Relaxed structures from a DFT study of interstitial Y in Si (Fd-3m)

They can include metastable forms and reference structures, such as a clean host or a free molecule. Learned potentials proposed many of the starting structures, and made any amorphous part.

A periodic cell (Si216Y, charge +2, net moment 1 μB), relaxed in HSE06:
217
Lattice="16.3327 0 0 0 0 16.3327 0 -16.3327 0" pbc="T T T"
Si 0.716 -15.627 0.704
Si 6.116 -15.649 0.682
Si 3.408 -12.921 0.684
Si 8.81 -12.894 0.666
Si 14.315 -12.894 0.704
Si 0.689 -10.202 0.684
Si 6.115 -10.2 0.68
Si 11.566 -10.198 0.682
Si 3.41 -7.495 0.68
Si 8.836 -7.496 0.685
Si 14.293 -7.494 0.682
Si 0.716 -4.799 0.666
Si 6.114 -4.774 0.685
Si 11.54 -4.811 0.712
Si 8.799 -2.07 0.712
Si 3.411 -2.044 0.682
Si 11.398 -15.531 0.8
Si 14.411 -2.212 0.8
Si 4.762 -14.287 2.045
Si 15.658 -14.285 2.047
Si 2.044 -11.566 2.044
Si 7.467 -11.55 2.049
Si 12.926 -11.548 2.049
Si 4.764 -8.846 2.046
Si 10.203 -8.846 2.046
Si 15.656 -8.848 2.044
Si 2.06 -6.143 2.049
Si 7.483 -6.127 2.043
Si 4.764 -3.406 2.046
Si 10.201 -3.409 2.048
Si 2.062 -0.683 2.049
Si 10.101 -14.182 2.15
Si 12.931 -6.15 2.055
Si 15.761 -3.509 2.15
Si 7.46 -0.679 2.055
Si 12.939 -0.671 2.135
Si 8.811 -15.666 3.437
Si 3.408 -15.647 3.411
Si 14.315 -15.627 3.438
Si 0.687 -12.923 3.408
Si 6.119 -12.926 3.405
Si 11.583 -12.892 3.44
Si 3.404 -10.206 3.405
Si 8.843 -10.202 3.406
Si 14.296 -10.202 3.411
Si 0.684 -7.491 3.405
Si 6.124 -7.486 3.405
Si 11.564 -7.497 3.415
Si 3.407 -4.767 3.406
Si 8.841 -4.769 3.409
Si 14.277 -4.799 3.437
Si 11.551 -2.059 3.431
Si 0.718 -2.027 3.44
Si 6.113 -2.045 3.415
Si 2.044 -14.288 4.766
Si 7.467 -14.282 4.782
Si 12.926 -14.282 4.784
Si 4.762 -11.565 4.766
Si 15.655 -11.566 4.766
Si 10.199 -11.548 4.784
Si 2.044 -8.848 4.766
Si 7.483 -8.844 4.767
Si 12.93 -8.849 4.771
Si 4.765 -6.127 4.767
Si 10.205 -6.128 4.766
Si 15.66 -6.143 4.782
Si 2.062 -3.41 4.783
Si 7.482 -3.404 4.766
Si 12.932 -3.409 4.782
Si 4.761 -0.68 4.771
Si 10.201 -0.677 4.782
Si 15.66 -0.683 4.784
Si 6.115 -15.652 6.132
Si 0.689 -15.647 6.13
Si 11.566 -15.65 6.133
Si 3.404 -12.927 6.125
Si 8.843 -12.926 6.129
Si 14.296 -12.921 6.13
Si 0.683 -10.206 6.125
Si 6.124 -10.206 6.125
Si 11.569 -10.198 6.134
Si 3.404 -7.486 6.125
Si 8.844 -7.486 6.126
Si 14.291 -7.495 6.131
Si 0.684 -4.767 6.129
Si 6.124 -4.766 6.126
Si 11.564 -4.771 6.129
Si 3.412 -2.041 6.134
Si 8.838 -2.045 6.129
Si 14.293 -2.044 6.133
Si 4.764 -14.285 7.486
Si 10.203 -14.286 7.485
Si 15.656 -14.287 7.483
Si 2.044 -11.565 7.484
Si 7.483 -11.565 7.487
Si 12.93 -11.561 7.482
Si 4.764 -8.846 7.485
Si 10.204 -8.844 7.487
Si 15.657 -8.846 7.486
Si 2.045 -6.127 7.487
Si 7.483 -6.127 7.485
Si 12.93 -6.131 7.483
Si 4.765 -3.406 7.487
Si 10.204 -3.406 7.483
Si 15.657 -3.406 7.485
Si 2.049 -0.68 7.482
Si 7.479 -0.68 7.483
Si 12.93 -0.68 7.485
Si 3.41 -15.652 8.837
Si 8.836 -15.647 8.836
Si 14.293 -15.649 8.838
Si 0.684 -12.926 8.841
Si 6.124 -12.926 8.846
Si 11.565 -12.916 8.835
Si 3.404 -10.206 8.845
Si 8.844 -10.205 8.846
Si 14.291 -10.2 8.837
Si 0.684 -7.486 8.846
Si 6.124 -7.486 8.845
Si 11.569 -7.491 8.84
Si 3.405 -4.766 8.846
Si 8.844 -4.766 8.842
Si 14.296 -4.774 8.836
Si 0.694 -2.045 8.835
Si 6.118 -2.04 8.84
Si 11.567 -2.043 8.837
Si 2.06 -14.282 10.188
Si 7.483 -14.289 10.205
Si 12.931 -14.277 10.182
Si 4.766 -11.565 10.204
Si 10.205 -11.565 10.204
Si 15.66 -11.55 10.188
Si 2.045 -8.844 10.204
Si 7.483 -8.847 10.205
Si 12.93 -8.849 10.2
Si 4.763 -6.127 10.205
Si 10.201 -6.14 10.192
Si 15.654 -6.127 10.205
Si 2.045 -3.404 10.204
Si 7.47 -3.409 10.192
Si 12.928 -3.414 10.184
Si 4.761 -0.68 10.2
Si 10.196 -0.682 10.184
Si 15.666 -0.679 10.182
Si 0.716 -15.666 11.532
Si 11.54 -15.62 11.52
Si 14.277 -12.894 11.532
Si 11.583 -4.795 11.537
Si 14.323 -2.07 11.52
Si 8.815 -2.026 11.537
Si 6.114 -15.647 11.557
Si 3.407 -12.926 11.564
Si 8.841 -12.923 11.563
Si 0.684 -10.202 11.564
Si 6.124 -10.205 11.566
Si 11.564 -10.202 11.56
Si 3.405 -7.486 11.566
Si 8.844 -7.489 11.566
Si 14.296 -7.496 11.557
Si 0.687 -4.769 11.563
Si 6.121 -4.766 11.566
Si 3.408 -2.045 11.56
Si 15.761 -14.182 12.822
Si 10.112 -3.498 12.834
Si 12.949 -0.661 12.774
Si 4.764 -14.286 12.925
Si 10.201 -14.284 12.923
Si 7.482 -11.565 12.927
Si 2.062 -11.548 12.921
Si 12.933 -11.55 12.922
Si 4.766 -8.844 12.925
Si 10.204 -8.848 12.926
Si 15.657 -8.846 12.925
Si 2.045 -6.128 12.927
Si 7.47 -6.14 12.923
Si 12.928 -6.148 12.917
Si 4.762 -3.406 12.926
Si 15.659 -3.409 12.923
Si 2.06 -0.677 12.922
Si 7.462 -0.682 12.917
Si 14.412 -15.531 14.12
Si 11.445 -2.165 14.168
Si 3.411 -15.65 14.288
Si 8.798 -15.62 14.262
Si 0.718 -12.892 14.304
Si 6.113 -12.916 14.286
Si 11.551 -12.9 14.273
Si 3.412 -10.198 14.29
Si 8.838 -10.202 14.286
Si 14.293 -10.198 14.288
Si 0.694 -7.497 14.286
Si 6.118 -7.491 14.291
Si 11.567 -7.494 14.288
Si 3.408 -4.771 14.286
Si 8.815 -4.795 14.305
Si 14.323 -4.811 14.262
Si 0.71 -2.059 14.273
Si 6.115 -2.043 14.288
Si 2.062 -14.282 15.648
Si 15.66 -11.548 15.648
Si 10.196 -6.148 15.65
Si 7.462 -3.414 15.65
Y 12.918 -0.692 15.64
Si 7.46 -14.277 15.653
Si 12.939 -14.197 15.66
Si 4.761 -11.561 15.652
Si 10.201 -11.55 15.654
Si 2.049 -8.849 15.652
Si 7.479 -8.849 15.652
Si 12.93 -8.847 15.652
Si 4.761 -6.131 15.652
Si 15.666 -6.15 15.652
Si 12.949 -3.558 15.671
Si 2.06 -3.409 15.654
Si 4.763 -0.68 15.652
Si 10.052 -0.66 15.671
Si 15.746 -0.671 15.66

A periodic cell (Si216Y, charge +1, net moment 2 μB), relaxed in HSE06:
217
Lattice="16.3327 0 0 0 0 16.3327 0 -16.3327 0" pbc="T T T"
Si 0.675 -15.657 0.684
Si 6.127 -15.659 0.683
Si 11.58 -15.664 0.681
Si 3.388 -12.959 0.701
Si 8.885 -12.968 0.669
Si 14.281 -12.942 0.684
Si 0.637 -10.234 0.706
Si 11.575 -10.211 0.683
Si 8.875 -7.472 0.701
Si 14.285 -7.484 0.681
Si 11.574 -4.758 0.684
Si 0.652 -4.736 0.666
Si 6.151 -4.721 0.706
Si 3.401 -2.036 0.681
Si 8.858 -2.032 0.684
Si 14.286 -2.036 0.68
Si 6.27 -10.354 0.825
Si 3.265 -7.348 0.77
Si 10.229 -14.313 2.049
Si 15.651 -14.293 2.044
Si 2.037 -11.572 2.044
Si 12.93 -11.573 2.045
Si 7.489 -6.121 2.044
Si 12.929 -6.123 2.044
Si 10.21 -3.402 2.044
Si 15.639 -3.389 2.046
Si 2.04 -0.68 2.045
Si 7.49 -0.681 2.045
Si 12.933 -0.684 2.046
Si 4.765 -14.31 2.05
Si 4.786 -8.87 2.132
Si 10.226 -8.848 2.05
Si 15.631 -8.848 2.052
Si 1.952 -6.035 2.133
Si 4.765 -3.382 2.053
Si 7.595 -11.679 2.151
Si 3.4 -15.659 3.412
Si 8.851 -15.658 3.406
Si 14.292 -15.654 3.405
Si 6.114 -12.968 3.44
Si 0.678 -12.933 3.405
Si 11.575 -12.934 3.406
Si 3.389 -10.229 3.43
Si 8.885 -10.197 3.44
Si 14.281 -10.212 3.414
Si 0.651 -7.501 3.432
Si 6.146 -7.472 3.43
Si 11.576 -7.484 3.412
Si 8.85 -4.762 3.405
Si 14.288 -4.763 3.404
Si 3.418 -4.734 3.432
Si 0.679 -2.039 3.404
Si 6.129 -2.032 3.414
Si 11.571 -2.043 3.405
Si 2.04 -14.293 4.765
Si 7.494 -14.313 4.785
Si 12.933 -14.295 4.767
Si 4.765 -11.578 4.782
Si 10.23 -11.577 4.785
Si 15.651 -11.572 4.765
Si 2.037 -8.848 4.779
Si 7.495 -8.848 4.782
Si 12.929 -8.848 4.771
Si 4.765 -6.121 4.779
Si 10.21 -6.123 4.765
Si 15.637 -6.121 4.778
Si 2.037 -3.388 4.778
Si 7.488 -3.402 4.765
Si 12.93 -3.402 4.766
Si 4.764 -0.679 4.771
Si 10.211 -0.684 4.767
Si 15.651 -0.68 4.766
Si 0.68 -15.653 6.125
Si 6.126 -15.664 6.136
Si 11.571 -15.654 6.126
Si 3.4 -12.94 6.131
Si 8.851 -12.934 6.13
Si 14.292 -12.933 6.126
Si 0.675 -10.212 6.129
Si 6.127 -10.211 6.131
Si 11.58 -10.209 6.136
Si 3.402 -7.485 6.131
Si 8.856 -7.484 6.131
Si 14.283 -7.487 6.131
Si 0.678 -4.762 6.127
Si 6.129 -4.758 6.129
Si 11.57 -4.763 6.125
Si 3.404 -2.034 6.131
Si 8.849 -2.043 6.126
Si 14.291 -2.042 6.125
Si 4.764 -14.299 7.484
Si 10.211 -14.295 7.489
Si 15.651 -14.294 7.485
Si 2.04 -11.572 7.485
Si 7.49 -11.573 7.486
Si 12.933 -11.574 7.489
Si 4.765 -8.848 7.485
Si 10.216 -8.848 7.484
Si 15.646 -8.848 7.482
Si 2.039 -6.122 7.484
Si 7.489 -6.123 7.485
Si 12.93 -6.122 7.486
Si 4.764 -3.396 7.482
Si 10.21 -3.402 7.485
Si 15.65 -3.401 7.486
Si 2.039 -0.681 7.486
Si 7.491 -0.684 7.489
Si 12.931 -0.681 7.486
Si 3.404 -15.658 8.839
Si 8.849 -15.654 8.848
Si 14.291 -15.653 8.846
Si 0.679 -12.932 8.844
Si 6.129 -12.942 8.837
Si 11.571 -12.933 8.848
Si 3.401 -10.209 8.841
Si 8.858 -10.212 8.837
Si 14.286 -10.208 8.841
Si 0.669 -7.483 8.835
Si 6.126 -7.484 8.841
Si 11.575 -7.487 8.839
Si 3.399 -4.753 8.835
Si 8.849 -4.763 8.844
Si 14.29 -4.762 8.845
Si 0.679 -2.041 8.845
Si 6.124 -2.037 8.841
Si 11.57 -2.042 8.846
Si 2.037 -14.306 10.193
Si 7.488 -14.293 10.206
Si 12.93 -14.294 10.207
Si 4.765 -11.581 10.186
Si 10.21 -11.572 10.206
Si 15.639 -11.574 10.194
Si 2.03 -8.845 10.187
Si 7.497 -8.848 10.186
Si 12.927 -8.848 10.201
Si 4.762 -6.113 10.187
Si 10.223 -6.121 10.193
Si 15.649 -6.124 10.204
Si 2.04 -3.4 10.204
Si 7.491 -3.389 10.194
Si 12.931 -3.401 10.206
Si 4.764 -0.678 10.201
Si 10.211 -0.68 10.207
Si 15.65 -0.682 10.206
Si 3.418 -12.96 11.539
Si 0.652 -10.194 11.541
Si 6.151 -10.234 11.526
Si 3.377 -7.46 11.527
Si 8.877 -7.501 11.539
Si 6.11 -4.736 11.54
Si 0.678 -15.655 11.566
Si 6.129 -15.657 11.563
Si 11.57 -15.653 11.568
Si 8.85 -12.934 11.566
Si 14.288 -12.932 11.567
Si 11.574 -10.212 11.563
Si 14.28 -7.483 11.558
Si 0.675 -4.759 11.563
Si 11.572 -4.762 11.566
Si 3.399 -2.031 11.558
Si 8.849 -2.039 11.567
Si 14.29 -2.041 11.567
Si 1.952 -11.66 12.84
Si 4.766 -8.849 12.783
Si 7.577 -6.035 12.84
Si 4.765 -14.307 12.925
Si 10.21 -14.294 12.928
Si 15.637 -14.306 12.925
Si 7.489 -11.572 12.926
Si 12.929 -11.573 12.928
Si 10.223 -8.848 12.925
Si 15.632 -8.845 12.918
Si 2.034 -6.117 12.922
Si 12.929 -6.122 12.927
Si 4.762 -3.382 12.918
Si 10.223 -3.388 12.925
Si 15.649 -3.4 12.928
Si 2.038 -0.68 12.927
Si 7.489 -0.68 12.928
Si 12.93 -0.681 12.927
Si 3.266 -10.298 14.154
Si 6.215 -7.349 14.154
Si 3.402 -15.659 14.29
Si 8.857 -15.659 14.289
Si 14.283 -15.658 14.292
Si 0.651 -12.96 14.306
Si 6.146 -12.959 14.277
Si 11.576 -12.94 14.289
Si 8.875 -10.23 14.277
Si 14.285 -10.209 14.289
Si 0.639 -7.46 14.265
Si 11.575 -7.485 14.29
Si 14.28 -4.753 14.287
Si 3.377 -4.722 14.265
Si 8.877 -4.734 14.306
Si 0.669 -2.031 14.287
Si 6.126 -2.036 14.289
Si 11.575 -2.034 14.292
Y 4.76 -8.843 15.647
Si 15.631 -6.113 15.65
Si 2.03 -3.382 15.65
Si 2.037 -14.307 15.653
Si 7.495 -14.31 15.653
Si 12.929 -14.299 15.653
Si 4.787 -11.662 15.675
Si 10.227 -11.578 15.653
Si 15.631 -11.581 15.653
Si 7.578 -8.87 15.675
Si 1.895 -8.849 15.655
Si 12.93 -8.848 15.653
Si 10.224 -6.12 15.653
Si 4.766 -5.978 15.655
Si 7.497 -3.382 15.653
Si 12.927 -3.396 15.652
Si 4.765 -0.68 15.653
Si 10.216 -0.679 15.653
Si 15.645 -0.678 15.652
